Relaxed structures from a DFT study of the reaction O-SiMe3* + HfCl4 → O-HfCl3* + SiMe3Cl (inhibitor's displacement; following O-H* + SiMe3(NMe2) → O-SiMe3* + HNMe2; the grafted Si is bonded to one O of the surface) on α-cristobalite SiO2(101) with 4.9 single silanols per nm²

They can include metastable forms and reference structures, such as a clean host or a free molecule. Learned potentials proposed many of the starting structures, and made any amorphous part.

A slab (C3Cl4H24HfO64Si33), relaxed in r2SCAN+rVV10 with the first 40 atoms held:
129
Lattice="12.8567 0 0 -2.0524 12.6918 0 0 0 25" pbc="T T F"
H 7.08 2.814 6
H 3.353 5.987 6
H -0.375 9.16 6
H 8.755 12.333 6
H 1.73 0.184 6.474
H 10.859 3.357 6.474
H 7.132 6.53 6.474
H 3.405 9.703 6.474
O 5.86 1.102 7.332
O 2.133 4.275 7.332
O 11.262 7.448 7.332
O 7.535 10.621 7.332
Si 6.589 2.542 7.355
Si 2.862 5.715 7.355
Si -0.866 8.888 7.355
Si 8.264 12.061 7.355
Si 2.254 0.294 7.843
O 9.266 0.518 7.774
Si 11.383 3.467 7.843
O 5.539 3.691 7.774
Si 7.656 6.64 7.843
O 1.812 6.864 7.774
Si 3.929 9.813 7.843
O 10.942 10.037 7.774
O 0 2.816 7.898
O 9.129 5.989 7.898
O 5.402 9.162 7.898
O 1.675 12.335 7.898
Si 5.232 0.017 8.345
O 2.383 1.84 8.29
Si 1.505 3.19 8.345
O 11.512 5.013 8.29
Si 10.634 6.363 8.345
O 7.785 8.186 8.29
Si 6.907 9.536 8.345
O 4.058 11.358 8.29
O 7.806 2.577 8.414
O 4.078 5.75 8.414
O 0.351 8.923 8.414
O 9.48 12.096 8.414
Si 5.376 4.896 8.842
Si 1.652 8.066 8.847
Si 9.106 1.719 8.855
O 10.408 2.676 8.864
O 6.683 5.843 8.866
O 2.953 9.023 8.863
Si 10.776 11.237 8.852
O -0.775 12.19 8.865
O 5.225 0.64 9.844
O 1.529 3.826 9.823
O 10.683 6.955 9.849
O 6.955 10.182 9.818
O 5.149 4.324 10.333
O 1.478 7.47 10.334
O 10.548 10.661 10.342
O 8.923 1.158 10.358
O 0.124 2.11 11.243
O 5.581 8.45 11.212
Si 4.644 0.349 11.326
Si 0.878 3.541 11.263
O 9.277 5.281 11.311
Si 10.066 6.693 11.315
Si 6.323 9.889 11.269
O 1.785 11.643 11.286
O -0.15 4.723 11.636
O 5.276 11.057 11.632
O 9.047 7.895 11.656
O 3.615 1.533 11.762
Si 5.724 4.505 11.83
Si 2.01 7.664 11.849
Si 9.431 1.308 11.89
Si 11.097 10.809 11.858
O 7.168 3.807 11.954
O 3.489 7.047 12.04
O -0.296 10.145 11.972
O 10.913 0.692 12.067
O 9.538 2.859 12.349
O 5.879 6.051 12.26
Si 5.025 7.425 12.341
O 2.107 9.219 12.257
O -1.618 12.366 12.279
O 5.833 0.35 12.41
Si 12.458 1.05 12.361
O 2.066 3.559 12.362
Si 8.674 4.223 12.372
O 7.498 9.906 12.377
Si 1.22 10.568 12.36
O 11.221 6.683 12.452
Si 3.414 2.781 12.75
O 8.41 0.504 12.837
O 4.685 3.75 12.817
Si -0.281 5.863 12.787
O 0.985 6.862 12.802
Si 8.802 9.041 12.774
O 10.082 10.028 12.848
Si 5.1 12.181 12.794
O -0.088 1.657 13.843
O 8.741 4.959 13.822
O 5.172 8.124 13.806
O 1.329 11.204 13.822
H 12.4 2.516 14.082
O -0.398 5.143 14.239
H 6.061 8.144 14.185
O 8.446 8.352 14.204
H 4.788 10.528 14.249
O 4.959 11.476 14.24
O 3.211 2.301 14.337
H 8.841 7.492 14.384
H 2.388 1.815 14.511
H 8.432 4.468 14.589
H 0.372 5.247 14.809
H 0.665 8.374 15.043
Cl 2.914 5.367 15.156
H -1.385 10.591 15.219
H 2.383 8.694 15.296
Si 1.069 10.796 15.42
C 1.376 8.97 15.622
H -0.934 12.26 15.566
Cl 5.998 2.788 15.664
C -0.702 11.218 15.799
H 4.35 0.134 16.074
Hf 3.837 3.502 16.236
H 3.291 11.403 16.316
C 2.276 11.791 16.418
H 1.279 8.675 16.67
H -0.928 11.061 16.857
Cl 2.216 2.076 17.141
H 2.011 11.792 17.477
Cl 4.413 4.588 18.205

A slab (C3Cl4H24HfO64Si33), relaxed in r2SCAN+rVV10 with the first 40 atoms held:
129
Lattice="12.8567 0 0 -2.0524 12.6918 0 0 0 25" pbc="T T F"
H 7.08 2.814 6
H 3.353 5.987 6
H -0.375 9.16 6
H 8.755 12.333 6
H 1.73 0.184 6.474
H 10.859 3.357 6.474
H 7.132 6.53 6.474
H 3.405 9.703 6.474
O 5.86 1.102 7.332
O 2.133 4.275 7.332
O 11.262 7.448 7.332
O 7.535 10.621 7.332
Si 6.589 2.542 7.355
Si 2.862 5.715 7.355
Si -0.866 8.888 7.355
Si 8.264 12.061 7.355
Si 2.254 0.294 7.843
O 9.266 0.518 7.774
Si 11.383 3.467 7.843
O 5.539 3.691 7.774
Si 7.656 6.64 7.843
O 1.812 6.864 7.774
Si 3.929 9.813 7.843
O 10.942 10.037 7.774
O 0 2.816 7.898
O 9.129 5.989 7.898
O 5.402 9.162 7.898
O 1.675 12.335 7.898
Si 5.232 0.017 8.345
O 2.383 1.84 8.29
Si 1.505 3.19 8.345
O 11.512 5.013 8.29
Si 10.634 6.363 8.345
O 7.785 8.186 8.29
Si 6.907 9.536 8.345
O 4.058 11.358 8.29
O 7.806 2.577 8.414
O 4.078 5.75 8.414
O 0.351 8.923 8.414
O 9.48 12.096 8.414
Si 5.381 4.895 8.849
Si 1.651 8.066 8.85
Si 9.104 1.718 8.85
O 10.409 2.672 8.865
O 6.681 5.85 8.864
O 2.952 9.023 8.863
Si 10.776 11.237 8.852
O -0.774 12.19 8.866
O 5.236 0.624 9.848
O 1.51 3.814 9.834
O 10.675 7.01 9.819
O 6.947 10.183 9.819
O 8.887 1.142 10.34
O 1.474 7.471 10.34
O 10.549 10.669 10.346
O 5.211 4.329 10.354
O 9.287 5.278 11.207
O 5.508 8.495 11.208
Si 4.649 0.362 11.329
O 0.137 2.108 11.284
Si 0.885 3.542 11.295
Si 10.024 6.718 11.259
Si 6.293 9.911 11.263
O 1.769 11.668 11.337
O 8.971 7.888 11.612
O 5.274 11.105 11.621
O 3.634 1.564 11.732
O -0.139 4.726 11.683
Si 9.431 1.309 11.856
Si 5.747 4.547 11.868
Si 1.976 7.67 11.866
Si 11.071 10.803 11.872
O 10.897 0.652 11.991
O -0.314 10.159 12.002
O 7.207 3.91 12.087
O 3.453 7.059 12.088
O 9.581 2.867 12.258
O 5.858 6.106 12.263
O 2.08 9.229 12.262
O -1.655 12.352 12.331
O 5.826 0.378 12.431
Si 12.418 1.045 12.367
O 2.094 3.577 12.372
Si 8.76 4.252 12.354
O 11.185 6.749 12.382
Si 4.989 7.465 12.352
O 7.459 9.905 12.382
Si 1.2 10.578 12.392
Si 3.438 2.791 12.749
O 8.408 0.543 12.838
O 4.7 3.774 12.832
Si -0.353 5.905 12.778
O 0.936 6.877 12.814
Si 8.758 9.02 12.753
O 10.049 9.993 12.832
Si 5.103 12.214 12.796
O -0.279 1.788 13.797
O 8.968 4.953 13.81
O 5.171 8.176 13.809
O 1.308 11.185 13.879
H 9.844 4.858 14.207
O -0.705 5.309 14.246
H 6.062 8.148 14.184
O 8.406 8.31 14.174
H 4.894 10.535 14.246
O 4.946 11.497 14.236
H 3.23 1.191 14.323
O 3.24 2.159 14.285
H 8.75 7.423 14.325
H -0.134 1.299 14.611
H -0.013 4.825 14.709
H 1.349 8.112 14.928
H 2.964 8.806 15.087
Cl 2.616 5.091 15.156
H -1.128 9.768 15.208
Si 1.208 10.544 15.431
C 1.945 8.839 15.481
H -1.079 11.451 15.738
C -0.603 10.476 15.855
H 3.196 11.806 16.155
Hf 3.143 3.174 16.385
Cl 5.388 2.598 16.492
H 1.988 8.499 16.52
C 2.176 11.684 16.526
H 1.721 12.672 16.601
Cl 1.452 1.545 16.665
H -0.758 10.157 16.888
H 2.229 11.284 17.541
Cl 2.922 4.104 18.497

A slab (C3Cl4H24HfO64Si33), relaxed in r2SCAN+rVV10 with the first 40 atoms held:
129
Lattice="12.8567 0 0 -2.0524 12.6918 0 0 0 25" pbc="T T F"
H 7.08 2.814 6
H 3.353 5.987 6
H -0.375 9.16 6
H 8.755 12.333 6
H 1.73 0.184 6.474
H 10.859 3.357 6.474
H 7.132 6.53 6.474
H 3.405 9.703 6.474
O 5.86 1.102 7.332
O 2.133 4.275 7.332
O 11.262 7.448 7.332
O 7.535 10.621 7.332
Si 6.589 2.542 7.355
Si 2.862 5.715 7.355
Si -0.866 8.888 7.355
Si 8.264 12.061 7.355
Si 2.254 0.294 7.843
O 9.266 0.518 7.774
Si 11.383 3.467 7.843
O 5.539 3.691 7.774
Si 7.656 6.64 7.843
O 1.812 6.864 7.774
Si 3.929 9.813 7.843
O 10.942 10.037 7.774
O 0 2.816 7.898
O 9.129 5.989 7.898
O 5.402 9.162 7.898
O 1.675 12.335 7.898
Si 5.232 0.017 8.345
O 2.383 1.84 8.29
Si 1.505 3.19 8.345
O 11.512 5.013 8.29
Si 10.634 6.363 8.345
O 7.785 8.186 8.29
Si 6.907 9.536 8.345
O 4.058 11.358 8.29
O 7.806 2.577 8.414
O 4.078 5.75 8.414
O 0.351 8.923 8.414
O 9.48 12.096 8.414
Si 10.775 11.236 8.846
Si 9.109 1.72 8.852
O 10.41 2.676 8.865
Si 5.38 4.894 8.852
O 6.682 5.847 8.864
Si 1.65 8.064 8.851
O 2.951 9.021 8.864
O -0.777 12.191 8.868
O 5.21 0.63 9.849
O 1.502 3.85 9.812
O 10.687 7.01 9.82
O 6.948 10.185 9.818
O 1.462 7.47 10.34
O 10.534 10.64 10.325
O 8.945 1.146 10.352
O 5.208 4.327 10.359
O 9.322 5.275 11.213
O 5.551 8.478 11.217
Si 4.65 0.364 11.345
O 0.216 2.104 11.283
Si 0.906 3.57 11.277
Si 10.053 6.718 11.268
Si 6.314 9.906 11.272
O 1.801 11.652 11.356
O 8.995 7.879 11.629
O 5.291 11.093 11.641
O -0.151 4.712 11.692
O 3.621 1.549 11.777
Si 11.098 10.769 11.833
Si 9.47 1.321 11.875
Si 5.764 4.527 11.87
Si 1.994 7.649 11.859
O -0.289 10.119 11.928
O 3.475 7.038 12.033
O 10.95 0.694 12.072
O 7.233 3.901 12.059
Si 12.501 1.03 12.349
O 9.607 2.878 12.285
O 2.14 3.655 12.314
O 5.867 6.082 12.28
Si 5.002 7.446 12.345
O 2.099 9.2 12.279
O -1.611 12.324 12.259
O 5.863 0.395 12.404
Si 8.776 4.258 12.356
O 11.216 6.751 12.392
O 7.495 9.912 12.375
Si 1.207 10.547 12.382
O 8.446 0.54 12.839
Si 3.437 2.813 12.753
O 4.751 3.718 12.847
Si -0.33 5.895 12.791
O 0.977 6.843 12.825
Si 8.786 9.022 12.76
O 10.084 9.991 12.826
Si 5.126 12.226 12.798
O -0.027 1.728 13.793
O 8.956 4.967 13.812
O 5.128 8.158 13.803
O 1.253 11.126 13.874
H 9.823 4.876 14.227
H 6 8.152 14.218
O 8.439 8.335 14.19
O 3.058 2.342 14.312
O -0.68 5.294 14.259
H 4.728 10.617 14.286
O 4.993 11.542 14.253
H 2.141 2.011 14.364
H 8.782 7.449 14.351
H 12.482 1.354 14.607
H -0.014 4.792 14.739
H -0.175 8.491 14.684
H -1.297 9.791 15.09
Cl 3.274 5.497 15.195
H 2.967 8.92 15.174
C -0.362 9.309 15.385
Si 1.067 10.504 15.414
C 2.632 9.642 15.923
Cl 5.55 2.4 16.041
H 3.436 10.361 16.096
H -0.181 12.486 16.201
Hf 3.488 3.468 16.301
H -0.512 8.863 16.371
H 1.564 12.674 16.439
C 0.731 11.967 16.502
Cl 1.299 2.628 16.698
H 2.48 9.092 16.855
H 0.615 11.679 17.55
Cl 3.818 4.209 18.475

A slab (C3Cl4H24HfO64Si33), relaxed in r2SCAN+rVV10 with the first 40 atoms held:
129
Lattice="12.8567 0 0 -2.0524 12.6918 0 0 0 25" pbc="T T F"
H 7.08 2.814 6
H 3.353 5.987 6
H -0.375 9.16 6
H 8.755 12.333 6
H 1.73 0.184 6.474
H 10.859 3.357 6.474
H 7.132 6.53 6.474
H 3.405 9.703 6.474
O 5.86 1.102 7.332
O 2.133 4.275 7.332
O 11.262 7.448 7.332
O 7.535 10.621 7.332
Si 6.589 2.542 7.355
Si 2.862 5.715 7.355
Si -0.866 8.888 7.355
Si 8.264 12.061 7.355
Si 2.254 0.294 7.843
O 9.266 0.518 7.774
Si 11.383 3.467 7.843
O 5.539 3.691 7.774
Si 7.656 6.64 7.843
O 1.812 6.864 7.774
Si 3.929 9.813 7.843
O 10.942 10.037 7.774
O 0 2.816 7.898
O 9.129 5.989 7.898
O 5.402 9.162 7.898
O 1.675 12.335 7.898
Si 5.232 0.017 8.345
O 2.383 1.84 8.29
Si 1.505 3.19 8.345
O 11.512 5.013 8.29
Si 10.634 6.363 8.345
O 7.785 8.186 8.29
Si 6.907 9.536 8.345
O 4.058 11.358 8.29
O 7.806 2.577 8.414
O 4.078 5.75 8.414
O 0.351 8.923 8.414
O 9.48 12.096 8.414
Si 9.105 1.722 8.841
Si 10.774 11.237 8.85
O 10.41 2.671 8.867
Si 5.381 4.896 8.853
O 6.683 5.85 8.862
Si 1.647 8.064 8.853
O 2.953 9.017 8.864
O -0.775 12.187 8.866
O 1.55 3.79 9.845
O 10.67 7.006 9.824
O 6.964 10.185 9.818
O 5.245 0.598 9.858
O 8.874 1.144 10.328
O 1.437 7.481 10.343
O 10.522 10.661 10.336
O 5.216 4.352 10.364
O 9.319 5.265 11.231
O 5.539 8.445 11.159
Si 6.311 9.863 11.248
Si 4.608 0.349 11.324
O 0.149 2.099 11.282
Si 0.931 3.517 11.309
Si 10.05 6.709 11.279
O 1.737 11.65 11.324
O 5.252 11.033 11.61
O 3.657 1.592 11.699
O -0.101 4.71 11.655
O 8.994 7.869 11.657
Si 9.439 1.306 11.831
O 10.897 0.638 11.947
Si 5.736 4.542 11.888
Si 1.958 7.66 11.866
Si 11.054 10.797 11.855
O 3.446 7.054 12.017
O -0.341 10.129 11.966
O 7.21 3.921 12.086
Si 12.413 1.037 12.349
O 9.571 2.85 12.273
O 5.839 6.1 12.322
Si 4.972 7.459 12.32
O 2.056 9.214 12.287
O -1.662 12.345 12.309
O 5.789 0.292 12.442
O 2.088 3.527 12.439
Si 8.761 4.246 12.368
O 11.229 6.739 12.387
O 7.452 9.875 12.388
Si 1.163 10.561 12.382
Si 5.105 12.196 12.711
O 8.4 0.512 12.786
Si 3.448 2.74 12.829
O 4.705 3.757 12.841
Si -0.325 5.861 12.772
O 0.963 6.838 12.84
Si 8.765 9.013 12.783
O 10.039 10.01 12.839
O 5.082 8.271 13.735
O 12.517 1.77 13.795
O 8.968 4.93 13.831
O 1.232 11.177 13.859
H 4.966 10.438 14.141
H 9.855 4.862 14.208
O -0.684 5.184 14.208
O 8.435 8.341 14.221
O 5.09 11.405 14.189
O 3.255 2.119 14.31
H 5.86 8.128 14.288
H -0.239 4.358 14.425
H 8.781 7.46 14.397
H 12.509 1.216 14.582
H -0.8 8.949 14.678
H 4.058 1.861 14.775
H -1.676 11.796 14.984
H 0.792 8.413 15.229
H 1.548 0.393 15.379
C -0.016 9.122 15.421
Si 0.582 10.884 15.366
Cl 8.113 12.276 15.389
Cl 6.649 1.294 15.597
C -0.831 12.07 15.622
Hf 5.938 12.112 16.185
H -0.437 8.888 16.403
H 2.761 10.495 16.446
H 2.326 12.212 16.5
C 1.936 11.195 16.595
Cl 5.503 9.847 16.669
H -1.176 12.049 16.658
H 1.581 11.071 17.621
Cl 8.264 0.069 18.397

A slab (C3H24O64Si33), relaxed in r2SCAN+rVV10 with the first 40 atoms held:
124
Lattice="12.8567 0 0 -2.0524 12.6918 0 0 0 25" pbc="T T F"
H 7.08 2.814 6
H 3.353 5.987 6
H -0.375 9.16 6
H 8.755 12.333 6
H 1.73 0.184 6.474
H 10.859 3.357 6.474
H 7.132 6.53 6.474
H 3.405 9.703 6.474
O 5.86 1.102 7.332
O 2.133 4.275 7.332
O 11.262 7.448 7.332
O 7.535 10.621 7.332
Si 6.589 2.542 7.355
Si 2.862 5.715 7.355
Si -0.866 8.888 7.355
Si 8.264 12.061 7.355
Si 2.254 0.294 7.843
O 9.266 0.518 7.774
Si 11.383 3.467 7.843
O 5.539 3.691 7.774
Si 7.656 6.64 7.843
O 1.812 6.864 7.774
Si 3.929 9.813 7.843
O 10.942 10.037 7.774
O 0 2.816 7.898
O 9.129 5.989 7.898
O 5.402 9.162 7.898
O 1.675 12.335 7.898
Si 5.232 0.017 8.345
O 2.383 1.84 8.29
Si 1.505 3.19 8.345
O 11.512 5.013 8.29
Si 10.634 6.363 8.345
O 7.785 8.186 8.29
Si 6.907 9.536 8.345
O 4.058 11.358 8.29
O 7.806 2.577 8.414
O 4.078 5.75 8.414
O 0.351 8.923 8.414
O 9.48 12.096 8.414
Si 10.774 11.238 8.849
Si 9.106 1.72 8.851
O 10.409 2.675 8.864
Si 5.38 4.894 8.852
O 6.681 5.849 8.863
Si 1.649 8.065 8.853
O 2.953 9.02 8.865
O -0.773 12.187 8.867
O 5.251 0.613 9.847
O 1.538 3.819 9.831
O 10.675 7.013 9.818
O 6.93 10.181 9.823
O 10.52 10.671 10.339
O 8.915 1.154 10.35
O 5.203 4.328 10.355
O 1.453 7.49 10.351
O 0.139 2.104 11.243
O 9.241 5.318 11.208
O 5.484 8.517 11.237
Si 4.626 0.385 11.317
Si 0.888 3.541 11.277
Si 10.013 6.74 11.256
Si 6.276 9.931 11.271
O 1.769 11.672 11.344
O 3.628 1.614 11.643
O -0.16 4.721 11.622
O 8.98 7.928 11.603
O 5.266 11.136 11.63
Si 9.421 1.357 11.876
Si 5.697 4.545 11.883
Si 1.937 7.67 11.886
Si 11.052 10.821 11.857
O -0.338 10.167 11.969
O 10.892 0.726 12.079
O 7.169 3.929 12.121
O 3.419 7.072 12.098
O 9.554 2.92 12.263
O 5.812 6.11 12.265
O 2.028 9.223 12.316
O -1.659 12.371 12.3
O 5.793 0.404 12.436
Si 12.436 1.074 12.368
O 2.048 3.578 12.405
Si 8.718 4.296 12.359
O 11.176 6.751 12.381
Si 4.955 7.475 12.365
O 7.448 9.926 12.385
Si 1.167 10.591 12.389
Si -0.376 5.867 12.748
O 8.378 0.596 12.839
Si 3.392 2.756 12.768
O 4.65 3.768 12.836
O 0.912 6.84 12.826
Si 8.751 9.047 12.753
O 10.037 10.03 12.842
Si 5.084 12.255 12.794
O -0.238 1.767 13.833
O 8.94 5.007 13.812
O 5.118 8.166 13.833
O 1.228 11.218 13.868
O 3.089 2.078 14.217
H 9.842 4.962 14.16
O -0.738 5.169 14.175
H 6.017 8.199 14.186
O 8.413 8.319 14.168
O 4.956 11.563 14.249
H 0.602 1.607 14.279
H -0.372 4.293 14.339
H 8.703 7.405 14.271
H 4.732 10.628 14.278
H 3.681 1.372 14.491
H -0.877 9.032 14.647
H 0.699 8.326 15.028
H -1.416 12.015 15.239
C -0.031 9.078 15.337
Si 0.717 10.781 15.395
H 1.902 0.354 15.929
C -0.559 12.032 15.918
H 2.919 10.037 16.22
H -0.398 8.793 16.327
H 2.743 11.777 16.422
C 2.213 10.825 16.495
H -0.933 11.818 16.922
H 1.939 10.671 17.542

A slab (Cl3H15HfO64Si32), relaxed in r2SCAN+rVV10 with the first 40 atoms held:
115
Lattice="12.8567 0 0 -2.0524 12.6918 0 0 0 25" pbc="T T F"
H 7.08 2.814 6
H 3.353 5.987 6
H -0.375 9.16 6
H 8.755 12.333 6
H 1.73 0.184 6.474
H 10.859 3.357 6.474
H 7.132 6.53 6.474
H 3.405 9.703 6.474
O 5.86 1.102 7.332
O 2.133 4.275 7.332
O 11.262 7.448 7.332
O 7.535 10.621 7.332
Si 6.589 2.542 7.355
Si 2.862 5.715 7.355
Si -0.866 8.888 7.355
Si 8.264 12.061 7.355
Si 2.254 0.294 7.843
O 9.266 0.518 7.774
Si 11.383 3.467 7.843
O 5.539 3.691 7.774
Si 7.656 6.64 7.843
O 1.812 6.864 7.774
Si 3.929 9.813 7.843
O 10.942 10.037 7.774
O 0 2.816 7.898
O 9.129 5.989 7.898
O 5.402 9.162 7.898
O 1.675 12.335 7.898
Si 5.232 0.017 8.345
O 2.383 1.84 8.29
Si 1.505 3.19 8.345
O 11.512 5.013 8.29
Si 10.634 6.363 8.345
O 7.785 8.186 8.29
Si 6.907 9.536 8.345
O 4.058 11.358 8.29
O 7.806 2.577 8.414
O 4.078 5.75 8.414
O 0.351 8.923 8.414
O 9.48 12.096 8.414
Si 1.644 8.062 8.845
Si 9.105 1.718 8.858
O 10.408 2.672 8.865
Si 5.378 4.896 8.857
O 6.682 5.847 8.863
O 2.951 9.015 8.867
Si 10.783 11.238 8.854
O -0.775 12.197 8.862
O 5.226 0.656 9.831
O 1.528 3.833 9.819
O 10.649 7.002 9.824
O 6.966 10.165 9.827
O 1.398 7.457 10.32
O 8.91 1.156 10.365
O 5.186 4.368 10.374
O 10.622 10.665 10.354
O 0.065 2.158 11.219
O 9.231 5.317 11.25
O 5.493 8.487 11.204
Si 4.568 0.413 11.282
Si 0.846 3.576 11.252
Si 9.995 6.749 11.273
Si 6.307 9.886 11.266
O 1.727 11.69 11.263
O -0.178 4.777 11.583
O 8.968 7.945 11.618
O 5.273 11.093 11.581
O 3.584 1.625 11.677
Si 1.906 7.647 11.839
Si 9.39 1.346 11.904
Si 5.656 4.569 11.914
Si 11.081 10.877 11.896
O 3.383 7.015 11.999
O 10.867 0.75 12.135
O 7.127 3.958 12.139
O 2.052 9.214 12.2
O -0.308 10.259 12.175
O 9.47 2.902 12.317
Si 4.89 7.487 12.324
O -1.657 12.445 12.264
O 5.763 0.384 12.38
Si 12.417 1.128 12.373
O 2.002 3.597 12.377
Si 8.677 4.307 12.398
O 5.754 6.125 12.356
O 11.165 6.777 12.387
O 7.43 9.889 12.421
Si 1.252 10.604 12.374
Si -0.393 5.887 12.747
Si 5.034 12.225 12.699
O 8.353 0.512 12.844
Si 3.335 2.784 12.792
O 0.894 6.87 12.83
Si 8.783 9.061 12.789
O 10.01 10.113 12.822
O 4.609 3.775 12.853
O 5.003 8.363 13.698
O -0.219 1.833 13.824
O 8.874 5.017 13.85
O 1.648 11.206 13.825
H 4.989 10.462 14.107
O 4.667 11.384 14.1
H 0.651 1.725 14.232
O 2.973 2.162 14.243
H 9.771 5.022 14.209
O -0.74 5.155 14.156
O 8.655 8.369 14.238
H -0.396 4.266 14.297
H 8.509 7.418 14.279
H 4.616 8.057 14.525
H 3.695 1.926 14.842
Hf 2.708 11.561 15.383
Cl 5.637 1.072 15.631
Cl 3.609 9.598 16.336
Cl 0.967 11.862 16.899

A slab (Cl3H15HfO64Si32), relaxed in r2SCAN+rVV10 with the first 40 atoms held:
115
Lattice="12.8567 0 0 -2.0524 12.6918 0 0 0 25" pbc="T T F"
H 7.08 2.814 6
H 3.353 5.987 6
H -0.375 9.16 6
H 8.755 12.333 6
H 1.73 0.184 6.474
H 10.859 3.357 6.474
H 7.132 6.53 6.474
H 3.405 9.703 6.474
O 5.86 1.102 7.332
O 2.133 4.275 7.332
O 11.262 7.448 7.332
O 7.535 10.621 7.332
Si 6.589 2.542 7.355
Si 2.862 5.715 7.355
Si -0.866 8.888 7.355
Si 8.264 12.061 7.355
Si 2.254 0.294 7.843
O 9.266 0.518 7.774
Si 11.383 3.467 7.843
O 5.539 3.691 7.774
Si 7.656 6.64 7.843
O 1.812 6.864 7.774
Si 3.929 9.813 7.843
O 10.942 10.037 7.774
O 0 2.816 7.898
O 9.129 5.989 7.898
O 5.402 9.162 7.898
O 1.675 12.335 7.898
Si 5.232 0.017 8.345
O 2.383 1.84 8.29
Si 1.505 3.19 8.345
O 11.512 5.013 8.29
Si 10.634 6.363 8.345
O 7.785 8.186 8.29
Si 6.907 9.536 8.345
O 4.058 11.358 8.29
O 7.806 2.577 8.414
O 4.078 5.75 8.414
O 0.351 8.923 8.414
O 9.48 12.096 8.414
Si 1.649 8.064 8.849
Si 9.105 1.718 8.856
O 10.407 2.672 8.865
Si 5.379 4.895 8.854
O 6.681 5.849 8.863
O 2.951 9.021 8.864
Si 10.781 11.237 8.856
O -0.776 12.196 8.863
O 5.218 0.666 9.826
O 1.514 3.826 9.824
O 10.65 7.002 9.825
O 6.948 10.194 9.814
O 1.452 7.465 10.335
O 8.905 1.146 10.358
O 5.199 4.343 10.362
O 10.612 10.657 10.355
O 5.47 8.516 11.177
Si 6.266 9.924 11.242
Si 4.544 0.449 11.274
O 0.046 2.18 11.26
Si 0.836 3.595 11.266
O 9.222 5.33 11.257
Si 9.988 6.759 11.271
O 1.685 11.737 11.263
O -0.176 4.812 11.589
O 8.961 7.96 11.602
O 5.231 11.122 11.573
O 3.574 1.677 11.654
Si 9.383 1.341 11.897
Si 5.675 4.571 11.895
Si 1.934 7.695 11.863
Si 11.069 10.869 11.898
O 10.854 0.733 12.133
O 7.137 3.947 12.148
O 3.413 7.096 12.1
O 2.055 9.269 12.19
O -0.321 10.26 12.182
O 9.485 2.9 12.291
O 5.804 6.138 12.273
Si 4.951 7.503 12.34
O -1.676 12.438 12.259
O 5.737 0.425 12.375
Si 12.4 1.121 12.388
O 1.994 3.63 12.389
Si 8.688 4.3 12.399
O 11.151 6.802 12.395
O 7.406 9.944 12.384
Si 1.234 10.645 12.379
Si -0.387 5.931 12.745
Si 8.733 9.086 12.749
Si 5 12.254 12.695
O 8.332 0.527 12.838
Si 3.337 2.823 12.787
O 4.608 3.819 12.845
O 0.892 6.92 12.826
O 9.999 10.088 12.828
O 5.154 8.269 13.769
O 1.618 11.256 13.824
O -0.246 1.788 13.857
O 8.919 4.984 13.857
O 4.613 11.437 14.099
O 3.006 2.185 14.236
H 9.816 4.922 14.214
O -0.736 5.217 14.163
H 6.01 8.151 14.201
O 8.38 8.379 14.168
H 4.915 10.513 14.156
H 0.607 1.643 14.285
H -0.288 4.393 14.379
H 8.784 7.528 14.366
H 3.738 2.022 14.849
Hf 2.645 11.701 15.392
Cl 5.677 1.175 15.621
Cl 3.539 9.822 16.445
Cl 0.85 12.125 16.817
